Relaxed surfaces of GaY4Se8 (F-43m)

Miller indices refer to the conventional cell with roughly a = 11.5 Å. A slab's termination, or an adsorbate's site, needn't be the most stable one. Unless it was free, the lattice is the bulk crystal's, which may come from another functional.

A (111) slab (2 Ga, 16 Se and 8 Y atoms), relaxed in r2SCAN+rVV10 with the first 10 atoms held:
26
Lattice="8.0442 0 0 -4.0221 6.9665 0 0 0 27.5021" pbc="T T F"
Se 1.999 1.154 12.468
Se 6.046 1.154 12.468
Se 0 4.644 12.456
Se 4.022 4.659 12.468
Ga 0 0 13.284
Y 4.022 2.322 14.218
Se 0 0 15.732
Se 4.022 0.006 15.749
Se 2.016 3.48 15.749
Se 6.028 3.48 15.749
Y 0 4.644 7.785
Se 0 2.354 9.057
Se -1.983 5.789 9.057
Se 1.983 5.789 9.057
Se 4.022 2.322 9.339
Y -1.957 3.515 10.788
Y 1.957 3.515 10.788
Y 0 6.904 10.788
Y 2.065 1.192 17.405
Y 5.98 1.192 17.405
Y 4.022 4.582 17.405
Ga 0 4.644 18.663
Se 4.022 2.322 19.027
Se 0 2.328 19.068
Se -2.006 5.802 19.068
Se 2.006 5.802 19.068

A (210) slab (4 Ga, 32 Se and 16 Y atoms), relaxed in r2SCAN+rVV10 with the first 20 atoms held:
52
Lattice="11.3762 0 0 -5.6881 12.719 0 0 0 25.4684" pbc="T T F"
Ga 5.688 5.088 10.828
Y 1.357 3.267 11.435
Se -1.418 3.185 11.462
Se 4.275 3.191 11.46
Se 1.413 9.543 11.476
Se 7.106 9.541 11.469
Y 4.331 9.568 11.552
Y -1.357 5.694 12.648
Se 1.418 5.722 12.731
Se 7.101 5.72 12.724
Se -1.413 12.071 12.74
Se 4.27 12.078 12.738
Y -4.331 11.995 12.765
Ga 0 10.175 13.372
Se 1.413 1.912 14.02
Se 7.106 1.91 14.013
Se -1.413 8.279 14.004
Se 4.27 8.272 14.006
Y 7.045 8.355 13.979
Y 4.331 1.937 14.095
Se 4.735 0.946 7.385
Se 9.828 1.954 7.543
Y 7.148 2.162 8.236
Se -0.911 11.402 8.171
Se 7.035 4.754 8.795
Se 4.252 10.892 8.782
Se 1.354 4.442 8.865
Ga 10.665 0.378 9.08
Y -1.378 4.54 9.126
Y 1.6 11.257 9.429
Se 1.413 0.65 10.107
Se -1.257 7.049 10.139
Se 4.338 6.999 10.085
Y 4.255 0.652 10.24
Y 1.537 6.793 10.317
Se 7.094 0.904 10.579
Se 4.243 4.537 15.056
Y 4.203 10.836 15.109
Se -1.444 4.26 15.161
Se -4.402 10.823 15.265
Y 7.012 4.435 15.377
Se 1.251 10.716 15.365
Ga -0.17 2.265 15.853
Y -0.961 6.682 16.299
Y 6.946 0.788 16.439
Se 7.752 6.938 16.482
Se 4.115 0.772 16.579
Se 9.827 0.527 16.741
Y 3.862 3.366 17.414
Se 1.398 5.413 17.525
Se 0.899 3.123 17.911
Se 6.604 3.213 17.883

A (100) slab (2 Ga, 16 Se and 8 Y atoms), relaxed in r2SCAN+rVV10:
26
Lattice="8.0442 0 0 0 8.0442 0 0 0 23.8245" pbc="T T F"
Se 1.952 0 7.536
Se 6.092 0 7.536
Se 2.128 4.022 7.622
Se 5.916 4.022 7.622
Y 4.022 1.98 7.857
Y 4.022 6.065 7.857
Ga 0 0 8.991
Y 2.084 4.022 10.443
Y 5.96 4.022 10.443
Se 0 2.004 10.468
Se 4.022 2.017 10.544
Se 0 6.041 10.468
Se 4.022 6.027 10.544
Se 2.005 0 13.281
Se 6.039 0 13.281
Y 0 1.938 13.381
Se 2.018 4.022 13.356
Se 6.026 4.022 13.356
Y 0 6.106 13.381
Ga 4.022 4.022 14.833
Y 2.043 0 15.968
Y 6.002 0 15.968
Se 0 1.894 16.202
Se 0 6.15 16.202
Se 4.022 2.07 16.288
Se 4.022 5.974 16.288

A (310) slab (6 Ga, 48 Se and 24 Y atoms), relaxed in r2SCAN+rVV10 with the first 32 atoms held:
78
Lattice="11.3762 0 0 0 17.9874 0 0 0 26.175" pbc="T T F"
Y 7.045 16.271 11.247
Y 1.357 7.112 11.33
Se 4.275 7.184 11.294
Se 9.958 7.19 11.291
Se 4.27 16.194 11.286
Se 9.963 16.2 11.283
Y 4.331 0.858 12.106
Se 1.413 0.894 12.177
Se 7.106 0.897 12.183
Ga 5.688 5.396 12.188
Se 1.413 9.899 12.199
Se 7.106 9.895 12.193
Y 4.331 9.934 12.271
Y 1.357 3.68 13.046
Se 4.275 3.609 13.082
Se 9.958 3.602 13.085
Y 7.045 12.509 13.129
Se 4.27 12.586 13.09
Se 9.963 12.58 13.093
Y 10.019 6.254 13.904
Se 1.418 6.293 13.982
Se 7.101 6.29 13.976
Ga 0 10.792 13.987
Se 1.418 15.292 13.992
Se 7.101 15.295 13.998
Y 10.019 15.331 14.069
Y 7.045 9.076 14.845
Se 4.27 8.999 14.884
Se 9.963 9.005 14.881
Y 1.357 17.905 14.928
Se 4.275 17.976 14.892
Se 9.958 17.983 14.889
Se 6.018 6.985 7.113
Se 9.6 5.359 7.807
Se 6.854 9.131 7.797
Se 10.226 11.591 8.509
Se 6.812 17.114 8.53
Se 1.578 8.202 8.611
Se 1.332 16.818 8.595
Y 4.303 8.381 8.743
Se 0.544 13.35 8.681
Y 4.048 17.334 8.774
Y 8.035 6.94 9.166
Se 10.001 1.646 9.322
Se 4.325 1.894 9.513
Y 7.155 1.677 9.6
Y 1.28 10.714 9.56
Se 4.032 11.084 9.615
Y 10.184 4.299 10.21
Ga 0.127 17.983 10.238
Se 1.52 4.518 10.423
Se 7.084 4.585 10.414
Se 7.044 13.515 10.419
Y 9.813 13.55 10.46
Ga 4.484 13.498 10.774
Ga 10.173 2.691 15.401
Y 4.125 2.639 15.715
Se 1.356 2.674 15.756
Se 1.396 11.604 15.761
Se 7.208 11.67 15.752
Ga 5.815 16.193 15.938
Y 4.496 11.889 15.965
Se 9.72 5.104 16.56
Y 6.968 5.475 16.615
Y 1.467 14.512 16.575
Se 10.013 14.294 16.663
Se 4.312 14.543 16.853
Y 2.347 9.248 17.009
Y 9.991 7.808 17.432
Y 9.736 16.842 17.401
Se 6.232 2.839 17.494
Se 7.266 7.987 17.564
Se 1.124 17.062 17.645
Se 7.02 17.359 17.58
Se 4.538 4.597 17.666
Se 1.166 7.058 18.378
Se 3.911 10.83 18.368
Se 0.33 9.204 19.062

A (531) slab (6 Ga, 48 Se and 24 Y atoms), relaxed in r2SCAN+rVV10 with the first 37 atoms held:
78
Lattice="13.933 0 0 -2.3222 13.7381 0 0 0 29.1362" pbc="T T F"
Se 2.308 0.39 11.882
Se 1.164 7.256 11.877
Se 8.131 7.265 11.882
Y 0.107 4.728 12.325
Ga 0 0 12.598
Se 12.779 2.146 12.837
Se 5.813 2.167 12.849
Se 4.644 9.035 12.825
Se 11.605 9.027 12.841
Y 3.43 6.413 13.242
Y 10.396 6.576 13.331
Y 2.322 13.292 13.419
Se 2.322 3.928 13.794
Se 9.274 3.923 13.805
Se 1.164 10.798 13.805
Se 8.131 10.788 13.8
Y 7.073 8.261 14.248
Ga 6.966 3.533 14.521
Se 11.611 12.568 14.748
Se 5.813 5.678 14.76
Se 12.779 5.7 14.772
Se 4.638 12.56 14.764
Y 10.396 9.946 15.165
Y 11.611 3.086 15.342
Y 3.43 10.108 15.253
Se 3.486 0.583 15.723
Se 10.453 0.592 15.728
Se 2.308 7.455 15.728
Se 9.289 7.461 15.717
Y 0.107 11.794 16.171
Ga 0 7.065 16.444
Se -0.006 2.354 16.687
Se 6.966 2.362 16.671
Se -1.154 9.211 16.683
Se 5.813 9.233 16.695
Y 3.43 13.479 17.088
Y 10.396 13.641 17.176
Y 9.205 2.431 7.778
Se 8.163 0.046 8.069
Se 11.522 1.903 8.887
Y 2.282 6.269 9.711
Se 3.426 0.724 9.807
Se 7.983 3.567 9.796
Se 1.201 3.89 9.823
Se 7.08 10.52 9.843
Y 8.138 13.184 9.795
Y 7.008 0.987 10.527
Se 4.591 5.549 10.765
Se 3.523 12.185 10.906
Se 10.602 12.36 10.857
Se 11.614 5.394 11.067
Y 10.387 2.972 11.336
Y 3.419 3.072 11.438
Ga 5.338 10.825 11.397
Y 9.305 9.82 11.58
Se 9.243 0.414 11.968
Y 4.632 6.676 17.222
Ga 7.021 11.19 17.43
Se 3.648 4.134 17.59
Se 2.329 10.994 17.628
Se 9.312 10.965 17.679
Y 9.362 1.324 18.091
Se 10.229 4.217 18.069
Se -0.054 5.932 18.607
Se -1.1 12.857 18.62
Se 6.939 6.18 18.728
Se 5.725 12.637 18.727
Y 12.882 3.26 18.997
Y 5.926 3.519 19.082
Ga 2.429 1.015 19.274
Se 11.664 0.844 19.568
Se 4.764 0.917 19.596
Se 3.403 7.691 19.61
Y 2.394 5.062 19.771
Se 8.893 3.41 19.896
Se 1.229 2.615 20.589
Y 5.577 6.896 20.849
Se 4.68 4.503 21.474

A (511) slab (5 Ga, 40 Se and 20 Y atoms), relaxed in r2SCAN+rVV10 with the first 26 atoms held:
65
Lattice="8.0442 0 0 -4.0221 20.8995 0 0 0 27.7958" pbc="T T F"
Y 0 15.552 12.029
Se 0 6.973 12.486
Se 4.022 6.957 12.476
Se -2.006 17.415 12.492
Se 2.006 17.415 12.492
Ga 4.022 13.159 12.762
Y 1.919 8.919 12.973
Y 6.125 8.919 12.973
Y 0 19.245 13.073
Se 1.999 0.385 13.591
Se 6.046 0.385 13.591
Se 0 10.833 13.578
Se 4.022 10.851 13.578
Y 4.022 2.393 14.218
Se 2.016 4.256 14.681
Se 6.028 4.256 14.681
Se 0 14.713 14.675
Se 4.022 14.698 14.666
Ga 0 0 14.951
Y -1.919 16.66 15.162
Y 1.919 16.66 15.162
Y 4.022 6.086 15.262
Se 1.999 8.125 15.781
Se 6.046 8.125 15.781
Se 0 18.573 15.767
Se 4.022 18.592 15.767
Y 0 0.367 7.686
Se 1.948 2.082 8.063
Se 6.096 2.082 8.063
Y 0 3.935 9.01
Se 2.068 5.902 9.093
Se 5.976 5.902 9.093
Y 0 7.732 9.904
Se 4.022 20.148 10.061
Se 1.901 9.749 10.267
Se 6.144 9.749 10.267
Se 0 20.21 10.418
Ga 4.022 5.474 10.49
Y 1.985 1.162 10.801
Y 6.059 1.162 10.801
Y 0 11.649 11.038
Se -2.068 13.627 11.338
Se 2.068 13.627 11.338
Se 4.022 3.154 11.37
Se 0 3.031 11.53
Y 4.022 10.101 16.349
Se -2.015 11.979 16.798
Se 2.015 11.979 16.798
Se 0 1.443 16.938
Se 4.022 1.623 16.932
Ga 0 7.665 17.188
Y 1.983 3.499 17.255
Y 6.061 3.499 17.255
Y 4.022 13.864 17.474
Se 4.022 5.282 17.976
Se -1.988 15.82 17.978
Se 1.988 15.82 17.978
Se 0 5.407 18.086
Ga 0 14.652 18.406
Se 4.022 9.239 19.034
Se 0 9.077 19.149
Y -1.995 11.127 19.354
Y 1.995 11.127 19.354
Se 4.022 12.873 20.125
Se 0 13.035 20.149

A (211) slab (5 Ga, 40 Se and 20 Y atoms), relaxed in r2SCAN+rVV10 with the first 33 atoms held:
65
Lattice="8.0442 0 0 0 19.7042 0 0 0 29.1264" pbc="T T F"
Se 0 4.103 12.181
Se 4.022 4.12 12.188
Ga 4.022 6.568 12.188
Se 0 13.952 12.173
Se 4.022 13.964 12.188
Y 4.022 18.77 12.188
Y 0 9.069 12.294
Y 2.103 15.637 13.295
Y 5.941 15.637 13.295
Se 1.999 0.816 13.356
Se 6.046 0.816 13.356
Se 2.006 10.671 13.352
Se 6.039 10.671 13.352
Ga 0 0 14.51
Se 0 7.396 14.51
Se 4.022 7.384 14.496
Y 0 12.202 14.51
Se 4.022 17.239 14.504
Se 0 17.256 14.51
Y 4.022 2.501 14.616
Y 1.919 9.069 15.618
Y 6.125 9.069 15.618
Se 2.016 4.103 15.674
Se 6.028 4.103 15.674
Se 2.023 13.952 15.678
Se 6.021 13.952 15.678
Se 0 0.816 16.818
Se 4.022 0.828 16.832
Y 4.022 5.634 16.832
Se 0 10.671 16.826
Se 4.022 10.688 16.832
Ga 4.022 13.136 16.832
Y 0 15.637 16.939
Y 0 2.777 7.763
Se 1.959 4.265 8.657
Se 6.085 4.265 8.657
Se 0 0.925 9.622
Se 4.022 0.872 10.029
Y 0 5.759 10.122
Y 4.022 15.586 10.11
Se 2.059 17.144 10.886
Se 5.986 17.144 10.886
Y 1.97 2.495 10.966
Y 6.075 2.495 10.966
Se 2.071 7.499 10.993
Se 5.973 7.499 10.993
Y 2.063 2.476 18.005
Y 5.981 2.476 18.005
Ga 0 6.162 18.022
Se 2.006 7.383 17.988
Se 6.038 7.383 17.988
Se 2.012 17.25 17.959
Se 6.032 17.25 17.959
Se 4.022 4.092 19.148
Se 0 4.11 19.186
Se 4.022 13.753 19.178
Se 0 13.932 19.161
Y 0 18.785 19.22
Y 2.031 15.597 20.092
Y 6.013 15.597 20.092
Se 2.026 0.768 20.36
Se 6.018 0.768 20.36
Ga 4.022 19.232 20.354
Se 0 16.992 21.397
Se 4.022 17.139 21.475

A (111) slab (2 Ga, 16 Se and 8 Y atoms), relaxed in r2SCAN+rVV10 with the first 9 atoms held:
26
Lattice="8.0442 0 0 -4.0221 6.9665 0 0 0 28.4362" pbc="T T F"
Y 2.103 1.214 12.533
Y 5.941 1.214 12.533
Y 4.022 4.538 12.533
Se 0 2.336 14.218
Se 4.022 2.322 14.206
Se -1.999 5.798 14.218
Se 1.999 5.798 14.218
Ga 0 4.644 15.034
Y 0 0 15.968
Se 1.844 1.213 7.569
Se 3.894 4.763 7.569
Ga -3.295 6.547 8.717
Y 3.748 2.48 9.243
Se 4.021 0.131 10.801
Se 5.919 3.419 10.801
Se 1.94 3.524 10.962
Se -4.005 6.957 10.995
Se -0.008 4.649 17.402
Se 2.012 1.168 17.603
Se 6.024 1.166 17.599
Se 4.017 4.64 17.603
Y -0.006 2.256 19.107
Y -2.077 5.843 19.11
Y 2.065 5.844 19.107
Se -0.005 4.647 20.675
Se 8.037 0.004 20.769

A (311) slab (3 Ga, 24 Se and 12 Y atoms), relaxed in r2SCAN+rVV10 with the first 21 atoms held:
39
Lattice="8.0442 0 0 -4.0221 13.3398 0 0 0 26.3467" pbc="T T F"
Y 1.919 1.847 10.923
Y 6.125 1.847 10.923
Y 0 8.545 11.08
Ga 4.022 6.064 11.41
Se 0 3.635 11.833
Se 4.022 3.653 11.837
Se -2.006 10.306 11.843
Se 2.006 10.306 11.843
Y 0 12.016 12.716
Se 4.022 7.269 13.541
Se 1.999 0.603 13.562
Se 6.046 0.603 13.562
Se 0 7.283 13.553
Y -1.919 9.123 14.353
Y 1.919 9.123 14.353
Y 4.022 2.481 14.51
Ga 0 0 14.84
Se 2.016 4.243 15.273
Se 6.028 4.243 15.273
Se 0 10.911 15.263
Se 4.022 10.929 15.267
Y 0 1.554 7.696
Se 1.951 3.182 8.335
Se 6.093 3.182 8.335
Y 0 4.91 9.504
Se 0 0.053 9.853
Se 2.07 6.777 10.074
Se 5.975 6.777 10.074
Se 4.022 0.119 10.281
Y 4.022 6.007 16.211
Se 0 1.021 17.048
Se 4.022 1.182 16.999
Se -1.982 7.847 17.005
Se 1.982 7.847 17.005
Ga 0 6.617 17.258
Y 1.997 2.985 17.652
Y 6.047 2.985 17.652
Se 4.022 4.605 18.674
Se 0 4.749 18.731

A (331) slab (4 Ga, 32 Se and 16 Y atoms), relaxed in r2SCAN+rVV10 with the first 20 atoms held:
52
Lattice="8.0442 0 0 4.0221 17.532 0 0 0 25.7396" pbc="T T F"
Y 4.022 14.721 11.016
Se 8.044 12.001 11.55
Se 1.999 3.221 11.566
Se 6.046 3.221 11.566
Se 4.022 12.001 11.568
Ga 8.044 1.845 11.89
Y 8.044 9.143 12.142
Se 4.022 6.47 12.879
Se 8.044 6.462 12.863
Se 6.028 15.221 12.87
Se 10.061 15.221 12.87
Y 5.941 12.52 13.506
Y 10.148 12.52 13.506
Y 4.022 3.649 13.626
Se 4.022 0.928 14.178
Se 8.044 0.928 14.16
Se 6.021 9.68 14.176
Se 10.068 9.68 14.176
Ga 4.022 8.305 14.5
Y 4.022 15.602 14.751
Se 8.194 11.244 7.435
Se 3.811 0.469 7.783
Y 8.069 8.69 8.534
Se 8.064 5.895 8.743
Y 10.238 17.128 8.65
Se 5.867 14.13 8.874
Se 9.656 14.572 9.132
Se 4.041 5.157 9.165
Ga 7.783 12.68 9.173
Y 3.964 2.474 9.732
Y 7.264 16.136 10.145
Se 0.579 0.077 10.202
Se 2.046 8.851 10.312
Se 6.027 8.858 10.281
Y 1.918 6.113 10.779
Y 6.153 6.104 10.776
Se 5.161 0.273 11.041
Se 1.936 4.079 15.525
Se 4.041 12.938 15.477
Se 5.994 4.165 15.618
Se 8.058 12.834 15.641
Y 2.159 1.332 16.036
Y 5.863 1.382 16.045
Y 8.12 9.999 16.023
Ga 8.104 15.215 16.218
Se 3.934 7.631 16.882
Se 6.045 16.111 16.855
Se 10.123 16.17 16.902
Y 3.908 4.574 17.207
Se 8.042 7.783 17.634
Se 2.08 8.778 17.942
Se 3.982 2.005 18.099
